Relaxed point defects in LiPt2Ge (Cmcm)

Each is one defect in a periodic cell, named by the atoms that it adds and removes. Nearby atoms may have rearranged, and its site needn't be the most stable one. Unless it was free, the lattice is the bulk crystal's, which may come from another functional.

One Li vacancy (Ge16Li15Pt32), relaxed in r2SCAN:
63
Lattice="5.851 0 -7.3544 0 0 -14.7088 0 10.8196 0" pbc="T T T"
Pt 5.846 4.071 -21.778
Ge 4.42 2.657 -20.215
Ge 5.839 7.997 -20.239
Pt 5.824 4.053 -18.652
Pt 4.455 9.493 -18.67
Pt 5.841 6.742 -18.072
Pt 2.945 6.788 -18.107
Pt 4.393 1.383 -18.026
Ge 2.948 2.748 -16.532
Li 4.381 5.105 -16.517
Ge 4.399 8.157 -16.541
Li 2.953 10.527 -16.547
Pt 1.472 1.332 -15.062
Pt 4.423 1.35 -14.999
Pt 2.921 6.758 -15.019
Pt 2.895 4.034 -14.397
Pt 5.841 4.029 -14.415
Pt 1.456 9.461 -14.42
Pt 4.393 9.467 -14.406
Ge 4.381 2.638 -12.873
Li 1.468 5.67 -12.857
Li 4.385 5.666 -12.883
Ge 2.955 8.049 -12.884
Li 2.906 0.288 -12.829
Pt 0.13 0.5 -12.777
Ge 1.377 2.654 -12.82
Pt 1.472 9.396 -11.361
Pt 2.893 3.966 -11.348
Pt 5.84 4.064 -11.326
Pt 4.373 9.488 -11.321
Pt 4.438 1.383 -10.724
Pt 2.917 6.731 -10.747
Pt 5.828 6.768 -10.747
Li 2.904 10.585 -9.262
Ge 2.845 2.649 -9.234
Ge 0.101 2.687 -9.213
Li 1.473 5.085 -9.193
Li 4.355 5.092 -9.215
Ge 1.47 8.148 -9.204
Ge 4.371 8.158 -9.197
Li 0.056 10.589 -9.242
Pt 4.387 1.351 -7.684
Pt 0.012 6.742 -7.664
Pt 2.924 6.738 -7.672
Pt 5.837 6.751 -7.687
Pt 1.477 1.344 -7.616
Pt 2.937 4.02 -7.07
Pt 1.481 9.465 -7.073
Pt 4.431 9.481 -7.062
Li 0.013 0.273 -5.505
Li 2.954 0.274 -5.498
Ge 1.473 2.677 -5.479
Li 1.462 5.686 -5.527
Li 4.359 5.677 -5.536
Ge 0.006 8.078 -5.529
Ge 2.952 8.093 -5.538
Pt 2.933 4.075 -3.965
Pt 1.479 9.449 -3.977
Pt 1.49 1.347 -3.369
Li 1.477 5.135 -1.865
Li 0.005 10.523 -1.869
Ge 0.008 2.762 -1.837
Ge 1.461 8.14 -1.846

One Pt vacancy (Ge16Li16Pt31), relaxed in r2SCAN:
63
Lattice="5.851 0 -7.3544 0 0 -14.7088 0 10.8196 0" pbc="T T T"
Ge 4.471 2.757 -20.259
Pt 4.4 9.493 -18.704
Pt 4.388 1.389 -18.102
Pt 2.928 6.762 -18.077
Ge 1.494 8.2 -16.557
Ge 4.385 8.159 -16.558
Li 2.941 10.561 -16.559
Ge 2.934 2.771 -16.548
Li 1.453 5.118 -16.502
Li 4.39 5.138 -16.532
Pt 4.383 1.345 -14.998
Pt 1.469 1.43 -15.006
Pt 2.894 6.748 -14.993
Pt 2.948 4.041 -14.392
Pt 1.477 9.526 -14.409
Pt 4.378 9.461 -14.414
Li 0 0.339 -12.881
Li 2.911 0.319 -12.874
Ge 4.385 2.682 -12.864
Ge 1.38 2.757 -12.905
Li 1.43 5.658 -12.933
Ge 0 8.095 -12.895
Ge 2.908 8.076 -12.869
Li 4.381 5.705 -12.849
Pt 4.38 9.475 -11.352
Pt 0 4.079 -11.303
Pt 2.912 4.063 -11.332
Pt 1.452 9.493 -11.35
Pt 4.373 1.348 -10.767
Pt 0 6.769 -10.753
Pt 1.463 1.389 -10.747
Pt 2.923 6.762 -10.723
Ge 2.917 2.771 -9.193
Li 1.461 5.138 -9.178
Ge 1.466 8.159 -9.203
Ge 4.357 8.2 -9.202
Li 0 10.547 -9.203
Li 2.91 10.561 -9.204
Ge 0 2.739 -9.15
Li 4.398 5.118 -9.148
Pt 4.382 1.43 -7.651
Pt 0 6.783 -7.651
Pt 1.468 1.345 -7.644
Pt 2.957 6.748 -7.638
Pt 1.473 9.461 -7.06
Pt 4.374 9.526 -7.054
Pt 2.903 4.041 -7.038
Pt 0 4.082 -7.011
Li 4.421 5.658 -5.579
Li 0 0.284 -5.534
Li 2.94 0.319 -5.519
Ge 1.466 2.682 -5.509
Li 1.47 5.705 -5.495
Ge 0 8.072 -5.506
Ge 2.944 8.076 -5.515
Pt 2.939 4.063 -3.978
Pt 1.471 9.475 -3.998
Pt 0 4.066 -3.915
Pt 1.478 1.348 -3.412
Pt 0 6.774 -3.345
Ge 0 2.666 -1.86
Li 0 10.558 -1.83
Pt 0 6.875 -0.346

One Ge vacancy (Ge15Li16Pt32), relaxed in r2SCAN:
63
Lattice="5.851 0 -7.3544 0 0 -14.7088 0 10.8196 0" pbc="T T T"
Ge 4.403 2.68 -20.225
Li 4.419 5.746 -20.225
Pt 4.494 9.468 -18.633
Pt 4.391 1.347 -18.084
Pt 2.954 6.771 -18.123
Ge 2.926 2.733 -16.547
Li 4.385 5.14 -16.533
Ge 4.399 8.111 -16.54
Li 2.926 10.512 -16.547
Pt 1.46 1.347 -15.011
Pt 4.384 1.34 -14.991
Pt 2.897 6.771 -14.971
Pt 1.357 9.468 -14.461
Pt 0 4.094 -14.416
Pt 2.913 4.066 -14.409
Pt 4.323 9.432 -14.411
Li 0 0.286 -12.87
Li 2.882 0.253 -12.87
Ge 1.448 2.68 -12.87
Ge 4.376 2.672 -12.87
Li 1.432 5.746 -12.87
Li 4.352 5.717 -12.87
Ge 2.682 8.146 -12.87
Pt 0 4.094 -11.324
Pt 2.913 4.066 -11.331
Pt 4.323 9.432 -11.329
Pt 1.357 9.468 -11.279
Pt 2.897 6.771 -10.769
Pt 1.46 1.347 -10.73
Pt 4.384 1.34 -10.75
Pt 0 6.746 -10.703
Ge 0 2.738 -9.194
Ge 2.926 2.733 -9.193
Li 1.466 5.14 -9.178
Li 4.385 5.14 -9.208
Ge 1.452 8.111 -9.186
Ge 4.399 8.111 -9.2
Li 2.926 10.512 -9.193
Li 0 10.53 -9.117
Pt 4.391 1.347 -7.656
Pt 1.467 1.34 -7.636
Pt 0 6.756 -7.557
Pt 2.954 6.771 -7.617
Pt 0 4.059 -7.057
Pt 2.939 4.066 -7.055
Pt 1.528 9.432 -7.057
Pt 4.494 9.468 -7.107
Li 0 0.239 -5.516
Li 2.969 0.253 -5.516
Ge 1.475 2.672 -5.516
Li 1.499 5.717 -5.516
Ge 3.169 8.146 -5.516
Ge 0 8.164 -5.516
Pt 0 4.059 -3.975
Pt 2.939 4.066 -3.976
Pt 1.528 9.432 -3.975
Pt 0 6.756 -3.475
Pt 1.467 1.34 -3.395
Li 1.466 5.14 -1.853
Li 0 10.53 -1.914
Ge 0 2.738 -1.838
Ge 1.452 8.111 -1.846
Pt 0 6.746 -0.328
